Relaxed structures from a DFT study of a free-standing (111) film of 2 cation layers cut from non-polar orthorhombic (Pbcn) ZrO2; indexed on a 5.0 × 5.6 × 5.2 Å cell, bare

They can include metastable forms, forms that only their symmetry keeps from distorting, and reference structures, such as a clean host or a free molecule. Many lattices were held, and may come from another functional. Learned potentials proposed many of the starting structures, and made any amorphous part.

A film (16 O and 8 Zr atoms), relaxed in r2SCAN+rVV10:
24
Lattice="7.2216 0 0 -3.5017 6.6749 0 0 0 19.3" pbc="T T F"
O 6.374 1.291 6.98
O 2.07 1.18 7.18
O 0.781 5.678 7.315
O 4.125 5.279 7.792
Zr 0.575 2.328 7.873
Zr -1.075 6.036 7.937
O -0.971 3.795 8.17
Zr 2.386 6.449 8.178
Zr 4.352 3.221 8.511
O 2.215 3.458 8.867
O 4.478 1.282 9.056
O 0.238 1.067 9.366
O -0.892 6.118 9.932
O 2.086 5.903 10.242
O 4.351 3.726 10.433
Zr 2.215 3.965 10.789
Zr 4.179 0.736 11.12
O 0.316 3.391 11.128
Zr 0.419 1.151 11.361
Zr -1.231 4.858 11.426
O 2.441 1.906 11.508
O 5.784 1.507 11.984
O -2.727 6.005 12.115
O 0.191 5.895 12.32

A film (16 O and 8 Zr atoms), relaxed in r2SCAN+rVV10:
24
Lattice="7.2216 0 0 -3.5017 6.6749 0 0 0 18.9" pbc="T T F"
O 1.751 1.456 7.008
O 5.916 1.924 7.19
O 0.49 5.973 7.195
O 4.015 5.321 7.42
Zr -1.436 6.355 7.822
Zr 2.208 6.603 7.928
Zr 0.465 2.578 8.141
Zr 4.359 3.203 8.241
O 2.291 3.496 8.642
O -1.069 4.147 8.567
O 0.334 0.782 9.04
O 4.427 1.317 9.079
O 2.119 5.857 9.821
O -1.009 6.39 9.86
O 0.393 3.026 10.333
O 4.254 3.678 10.257
Zr 2.187 3.971 10.659
Zr -1.141 4.594 10.759
Zr 4.336 0.57 10.972
Zr 0.758 0.818 11.079
O 2.531 1.853 11.479
O 6.055 1.201 11.705
O 0.63 5.249 11.71
O -2.426 5.717 11.892
